Relaxed structures from a DFT study of SiBrCH3 adsorbed on Si-terminated C49-TiSi2(021) (axes a < c < b)

They can include metastable forms and reference structures, such as a clean host or a free molecule. Learned potentials proposed many of the starting structures, and made any amorphous part.

A slab (BrCH3Si61Ti30), relaxed in rev-vdW-DF2 with the first 50 atoms held:
96
Lattice="11.7086 0 0 -1.6479 11.592 0 0 0 25" pbc="T T F"
Si 1.822 2.099 6
Si 10.859 4.418 6
Si 8.188 6.736 6
Si 5.517 9.055 6
Si 2.845 11.373 6
Si 8.806 2.053 6.371
Si 6.135 4.371 6.371
Si 3.464 6.689 6.371
Si 0.793 9.008 6.371
Si 9.83 11.326 6.371
Ti 7.108 0.096 7.026
Ti 4.437 2.414 7.026
Ti 1.766 4.732 7.026
Ti -0.906 7.051 7.026
Ti 8.132 9.369 7.026
Ti 11.299 2.226 7.299
Ti 8.627 4.544 7.299
Ti 5.956 6.863 7.299
Ti 3.285 9.181 7.299
Ti 0.614 11.499 7.299
Si 9.6 0.269 7.954
Si 6.929 2.587 7.954
Si 4.258 4.906 7.954
Si 1.586 7.224 7.954
Si -1.085 9.543 7.954
Si 4.876 0.222 8.325
Si 2.205 2.541 8.325
Si -0.466 4.859 8.325
Si 8.571 7.177 8.325
Si 5.9 9.496 8.325
Si 0.732 0.844 9.162
Si 9.77 3.162 9.162
Si 7.098 5.481 9.162
Si 4.427 7.799 9.162
Si 1.756 10.117 9.162
Si 7.717 0.797 9.533
Si 5.045 3.115 9.533
Si 2.374 5.434 9.533
Si -0.297 7.752 9.533
Si 8.74 10.07 9.533
Ti 3.347 1.158 10.188
Ti 0.676 3.477 10.188
Ti 9.713 5.795 10.188
Ti 7.042 8.114 10.188
Ti 4.371 10.432 10.188
Ti 10.209 0.97 10.46
Ti 7.538 3.289 10.46
Ti 4.866 5.607 10.46
Ti 2.195 7.926 10.46
Ti -0.476 10.244 10.46
Si 5.845 1.335 11.13
Si 3.175 3.655 11.13
Si 0.507 5.974 11.126
Si 6.866 10.618 11.129
Si 9.538 8.286 11.152
Si 1.15 1.327 11.517
Si 10.195 3.64 11.511
Si 7.506 5.946 11.506
Si 4.835 8.284 11.505
Si 2.174 10.6 11.516
Si 8.718 1.948 12.313
Si 3.367 6.582 12.314
Si 0.705 8.903 12.32
Si 9.739 11.228 12.324
Si 6.064 4.286 12.396
Si 3.929 1.828 12.79
Si 1.262 4.141 12.792
Si 10.32 6.438 12.816
Si 7.596 8.812 12.798
Si 4.945 11.093 12.811
Ti 11.246 2.179 13.346
Ti 8.605 4.481 13.318
Ti 5.888 6.839 13.298
Ti 3.237 9.121 13.336
Ti 0.574 11.452 13.339
Ti 6.456 2.038 13.583
Ti 3.791 4.362 13.594
Ti 1.121 6.677 13.612
Ti 10.176 9.027 13.6
Ti 7.477 11.328 13.611
Si 8.521 7.12 14.289
Si 4.793 0.137 14.354
Si 2.13 2.455 14.354
Si -0.504 4.726 14.358
Si 5.798 9.404 14.353
Si 8.858 2.152 14.635
Si 3.553 6.762 14.629
Si 0.879 9.101 14.634
Si 9.911 11.429 14.639
Si 6.169 4.374 14.771
Si 7.581 5.817 15.998
H 5.867 7.455 16.791
Br 9.064 4.663 17.323
C 6.644 6.847 17.273
H 7.352 7.509 17.793
H 6.183 6.169 18.007

A slab (BrCH3Si61Ti30), relaxed in rev-vdW-DF2 with the first 50 atoms held:
96
Lattice="11.7086 0 0 -1.6479 11.592 0 0 0 25" pbc="T T F"
Si 1.822 2.099 6
Si 10.859 4.418 6
Si 8.188 6.736 6
Si 5.517 9.055 6
Si 2.845 11.373 6
Si 8.806 2.053 6.371
Si 6.135 4.371 6.371
Si 3.464 6.689 6.371
Si 0.793 9.008 6.371
Si 9.83 11.326 6.371
Ti 7.108 0.096 7.026
Ti 4.437 2.414 7.026
Ti 1.766 4.732 7.026
Ti -0.906 7.051 7.026
Ti 8.132 9.369 7.026
Ti 11.299 2.226 7.299
Ti 8.627 4.544 7.299
Ti 5.956 6.863 7.299
Ti 3.285 9.181 7.299
Ti 0.614 11.499 7.299
Si 9.6 0.269 7.954
Si 6.929 2.587 7.954
Si 4.258 4.906 7.954
Si 1.586 7.224 7.954
Si -1.085 9.543 7.954
Si 4.876 0.222 8.325
Si 2.205 2.541 8.325
Si -0.466 4.859 8.325
Si 8.571 7.177 8.325
Si 5.9 9.496 8.325
Si 0.732 0.844 9.162
Si 9.77 3.162 9.162
Si 7.098 5.481 9.162
Si 4.427 7.799 9.162
Si 1.756 10.117 9.162
Si 7.717 0.797 9.533
Si 5.045 3.115 9.533
Si 2.374 5.434 9.533
Si -0.297 7.752 9.533
Si 8.74 10.07 9.533
Ti 3.347 1.158 10.188
Ti 0.676 3.477 10.188
Ti 9.713 5.795 10.188
Ti 7.042 8.114 10.188
Ti 4.371 10.432 10.188
Ti 10.209 0.97 10.46
Ti 7.538 3.289 10.46
Ti 4.866 5.607 10.46
Ti 2.195 7.926 10.46
Ti -0.476 10.244 10.46
Si 5.842 1.343 11.136
Si 3.173 3.653 11.137
Si 0.501 5.973 11.134
Si 9.536 8.292 11.137
Si 6.873 10.609 11.136
Si 1.149 1.316 11.515
Si 10.19 3.646 11.512
Si 7.507 5.96 11.515
Si 4.826 8.249 11.49
Si 2.145 10.576 11.49
Si 8.718 1.951 12.307
Si 6.044 4.262 12.325
Si 3.368 6.564 12.319
Si 0.682 8.895 12.319
Si 9.735 11.221 12.325
Si 3.93 1.857 12.824
Si 1.257 4.142 12.816
Si 10.29 6.464 12.816
Si 7.651 8.789 12.825
Si 4.953 11.103 12.755
Ti 11.256 2.178 13.332
Ti 8.586 4.496 13.332
Ti 3.22 9.106 13.278
Ti 5.908 6.82 13.359
Ti 0.578 11.446 13.359
Ti 6.484 2.052 13.588
Ti 3.797 4.365 13.617
Ti 1.125 6.693 13.614
Ti 10.153 9.011 13.617
Ti 7.485 11.345 13.588
Si 4.775 0.039 14.318
Si 5.732 9.371 14.319
Si 2.125 2.444 14.369
Si -0.543 4.771 14.363
Si 8.487 7.085 14.369
Si 8.9 2.161 14.615
Si 6.224 4.467 14.639
Si 3.549 6.792 14.637
Si 0.882 9.106 14.637
Si 9.912 11.428 14.639
Si 4.498 10.582 15.99
H 7.676 0.753 16.865
C 7.016 0.003 17.317
Br 3.255 9.149 17.292
H 6.26 0.507 17.938
H 5.959 10.922 17.956

A slab (BrCH3Si61Ti30), relaxed in rev-vdW-DF2 with the first 50 atoms held:
96
Lattice="11.7086 0 0 -1.6479 11.592 0 0 0 25" pbc="T T F"
Si 1.822 2.099 6
Si 10.859 4.418 6
Si 8.188 6.736 6
Si 5.517 9.055 6
Si 2.845 11.373 6
Si 8.806 2.053 6.371
Si 6.135 4.371 6.371
Si 3.464 6.689 6.371
Si 0.793 9.008 6.371
Si 9.83 11.326 6.371
Ti 7.108 0.096 7.026
Ti 4.437 2.414 7.026
Ti 1.766 4.732 7.026
Ti -0.906 7.051 7.026
Ti 8.132 9.369 7.026
Ti 11.299 2.226 7.299
Ti 8.627 4.544 7.299
Ti 5.956 6.863 7.299
Ti 3.285 9.181 7.299
Ti 0.614 11.499 7.299
Si 9.6 0.269 7.954
Si 6.929 2.587 7.954
Si 4.258 4.906 7.954
Si 1.586 7.224 7.954
Si -1.085 9.543 7.954
Si 4.876 0.222 8.325
Si 2.205 2.541 8.325
Si -0.466 4.859 8.325
Si 8.571 7.177 8.325
Si 5.9 9.496 8.325
Si 0.732 0.844 9.162
Si 9.77 3.162 9.162
Si 7.098 5.481 9.162
Si 4.427 7.799 9.162
Si 1.756 10.117 9.162
Si 7.717 0.797 9.533
Si 5.045 3.115 9.533
Si 2.374 5.434 9.533
Si -0.297 7.752 9.533
Si 8.74 10.07 9.533
Ti 3.347 1.158 10.188
Ti 0.676 3.477 10.188
Ti 9.713 5.795 10.188
Ti 7.042 8.114 10.188
Ti 4.371 10.432 10.188
Ti 10.209 0.97 10.46
Ti 7.538 3.289 10.46
Ti 4.866 5.607 10.46
Ti 2.195 7.926 10.46
Ti -0.476 10.244 10.46
Si 5.826 1.356 11.097
Si 3.168 3.646 11.135
Si 0.503 5.965 11.126
Si 9.542 8.296 11.142
Si 6.887 10.608 11.091
Si 1.148 1.311 11.518
Si 10.179 3.624 11.516
Si 7.473 5.918 11.498
Si 4.81 8.246 11.492
Si 2.137 10.572 11.497
Si 8.704 1.925 12.341
Si 6.016 4.246 12.329
Si 3.344 6.563 12.323
Si 0.682 8.888 12.333
Si 9.746 11.21 12.33
Si 4.954 11.107 12.623
Si 3.919 1.83 12.838
Si 1.242 4.123 12.803
Si 10.315 6.442 12.801
Si 7.621 8.811 12.827
Ti 11.241 2.154 13.345
Ti 8.573 4.443 13.343
Ti 3.246 9.137 13.326
Ti 5.857 6.802 13.357
Ti 0.563 11.437 13.386
Ti 6.447 2.032 13.533
Ti 7.478 11.309 13.533
Ti 3.773 4.35 13.61
Ti 1.11 6.671 13.602
Ti 10.141 8.993 13.651
Si 8.334 6.902 14.17
Si 4.875 0.037 14.29
Si 5.703 9.476 14.295
Si 2.113 2.433 14.372
Si -0.544 4.74 14.368
Si 3.522 6.77 14.646
Si 0.899 9.077 14.648
Si 9.894 11.431 14.646
Si 8.881 2.138 14.721
Si 6.188 4.443 14.653
Si 7.215 0.213 15.351
Br 9.25 7.989 16.041
C 7.228 0.229 17.241
H 8.236 -0.001 17.617
H 6.922 1.216 17.616
H 4.879 11.065 17.622

A slab (BrCH3Si61Ti30), relaxed in rev-vdW-DF2 with the first 50 atoms held:
96
Lattice="11.7086 0 0 -1.6479 11.592 0 0 0 25" pbc="T T F"
Si 1.822 2.099 6
Si 10.859 4.418 6
Si 8.188 6.736 6
Si 5.517 9.055 6
Si 2.845 11.373 6
Si 8.806 2.053 6.371
Si 6.135 4.371 6.371
Si 3.464 6.689 6.371
Si 0.793 9.008 6.371
Si 9.83 11.326 6.371
Ti 7.108 0.096 7.026
Ti 4.437 2.414 7.026
Ti 1.766 4.732 7.026
Ti -0.906 7.051 7.026
Ti 8.132 9.369 7.026
Ti 11.299 2.226 7.299
Ti 8.627 4.544 7.299
Ti 5.956 6.863 7.299
Ti 3.285 9.181 7.299
Ti 0.614 11.499 7.299
Si 9.6 0.269 7.954
Si 6.929 2.587 7.954
Si 4.258 4.906 7.954
Si 1.586 7.224 7.954
Si -1.085 9.543 7.954
Si 4.876 0.222 8.325
Si 2.205 2.541 8.325
Si -0.466 4.859 8.325
Si 8.571 7.177 8.325
Si 5.9 9.496 8.325
Si 0.732 0.844 9.162
Si 9.77 3.162 9.162
Si 7.098 5.481 9.162
Si 4.427 7.799 9.162
Si 1.756 10.117 9.162
Si 7.717 0.797 9.533
Si 5.045 3.115 9.533
Si 2.374 5.434 9.533
Si -0.297 7.752 9.533
Si 8.74 10.07 9.533
Ti 3.347 1.158 10.188
Ti 0.676 3.477 10.188
Ti 9.713 5.795 10.188
Ti 7.042 8.114 10.188
Ti 4.371 10.432 10.188
Ti 10.209 0.97 10.46
Ti 7.538 3.289 10.46
Ti 4.866 5.607 10.46
Ti 2.195 7.926 10.46
Ti -0.476 10.244 10.46
Si 5.845 1.335 11.14
Si 3.172 3.656 11.131
Si 0.501 5.974 11.132
Si 9.538 8.293 11.136
Si 6.868 10.612 11.127
Si 1.15 1.322 11.512
Si 10.183 3.643 11.513
Si 7.511 5.952 11.513
Si 4.823 8.254 11.498
Si 2.168 10.595 11.515
Si 8.71 1.958 12.324
Si 6.042 4.255 12.324
Si 3.365 6.575 12.328
Si 0.694 8.899 12.322
Si 9.748 11.218 12.323
Si 3.917 1.833 12.795
Si 1.255 4.144 12.802
Si 10.298 6.455 12.8
Si 7.613 8.791 12.84
Si 4.961 11.094 12.843
Ti 11.257 2.175 13.333
Ti 8.579 4.484 13.346
Ti 5.913 6.792 13.338
Ti 3.223 9.127 13.337
Ti 0.561 11.443 13.344
Ti 6.456 2.045 13.619
Ti 3.786 4.368 13.611
Ti 1.119 6.681 13.609
Ti 10.155 8.999 13.607
Ti 7.509 11.355 13.601
Si 4.753 0.137 14.339
Si 2.127 2.454 14.364
Si -0.541 4.766 14.365
Si 8.509 7.059 14.351
Si 5.721 9.284 14.364
Si 8.913 2.143 14.642
Si 6.21 4.461 14.639
Si 3.543 6.782 14.646
Si 0.87 9.092 14.638
Si 9.904 11.441 14.643
Si 6.895 10.622 15.995
H 8.512 8.899 16.785
Br 7.002 0.138 17.275
C 7.827 9.604 17.278
H 7.127 9.048 17.919
H 8.415 10.285 17.914

A slab (BrCH3Si61Ti30), relaxed in rev-vdW-DF2 with the first 50 atoms held:
96
Lattice="11.7086 0 0 -1.6479 11.592 0 0 0 25" pbc="T T F"
Si 1.822 2.099 6
Si 10.859 4.418 6
Si 8.188 6.736 6
Si 5.517 9.055 6
Si 2.845 11.373 6
Si 8.806 2.053 6.371
Si 6.135 4.371 6.371
Si 3.464 6.689 6.371
Si 0.793 9.008 6.371
Si 9.83 11.326 6.371
Ti 7.108 0.096 7.026
Ti 4.437 2.414 7.026
Ti 1.766 4.732 7.026
Ti -0.906 7.051 7.026
Ti 8.132 9.369 7.026
Ti 11.299 2.226 7.299
Ti 8.627 4.544 7.299
Ti 5.956 6.863 7.299
Ti 3.285 9.181 7.299
Ti 0.614 11.499 7.299
Si 9.6 0.269 7.954
Si 6.929 2.587 7.954
Si 4.258 4.906 7.954
Si 1.586 7.224 7.954
Si -1.085 9.543 7.954
Si 4.876 0.222 8.325
Si 2.205 2.541 8.325
Si -0.466 4.859 8.325
Si 8.571 7.177 8.325
Si 5.9 9.496 8.325
Si 0.732 0.844 9.162
Si 9.77 3.162 9.162
Si 7.098 5.481 9.162
Si 4.427 7.799 9.162
Si 1.756 10.117 9.162
Si 7.717 0.797 9.533
Si 5.045 3.115 9.533
Si 2.374 5.434 9.533
Si -0.297 7.752 9.533
Si 8.74 10.07 9.533
Ti 3.347 1.158 10.188
Ti 0.676 3.477 10.188
Ti 9.713 5.795 10.188
Ti 7.042 8.114 10.188
Ti 4.371 10.432 10.188
Ti 10.209 0.97 10.46
Ti 7.538 3.289 10.46
Ti 4.866 5.607 10.46
Ti 2.195 7.926 10.46
Ti -0.476 10.244 10.46
Si 5.843 1.339 11.133
Si 3.168 3.65 11.129
Si 0.503 5.973 11.132
Si 9.532 8.294 11.136
Si 6.87 10.604 11.136
Si 1.149 1.323 11.513
Si 10.188 3.641 11.512
Si 7.511 5.958 11.515
Si 4.842 8.275 11.515
Si 2.171 10.599 11.512
Si 8.715 1.951 12.325
Si 0.705 8.903 12.325
Si 9.738 11.22 12.322
Si 6.031 4.285 12.364
Si 3.394 6.574 12.364
Si 3.928 1.821 12.801
Si 1.25 4.145 12.801
Si 10.302 6.466 12.789
Si 7.617 8.776 12.841
Si 4.952 11.11 12.789
Ti 11.254 2.168 13.334
Ti 8.607 4.503 13.336
Ti 3.247 9.155 13.336
Ti 0.563 11.447 13.334
Ti 5.918 6.818 13.358
Ti 6.46 2.053 13.601
Ti 3.768 4.341 13.55
Ti 1.123 6.685 13.601
Ti 10.161 8.999 13.612
Ti 7.479 11.327 13.612
Si 2.124 2.447 14.344
Si 4.809 0.131 14.355
Si -0.547 4.779 14.355
Si 8.528 7.053 14.352
Si 5.782 9.436 14.352
Si 8.901 2.144 14.641
Si 0.87 9.114 14.641
Si 9.909 11.418 14.636
Si 6.299 4.417 14.705
Si 3.486 6.858 14.704
Si 5.221 6.016 16.077
H 3.677 4.233 16.904
C 4.322 4.983 17.383
Br 6.471 7.455 17.352
H 5.063 4.474 18.017
H 3.707 5.645 18.01
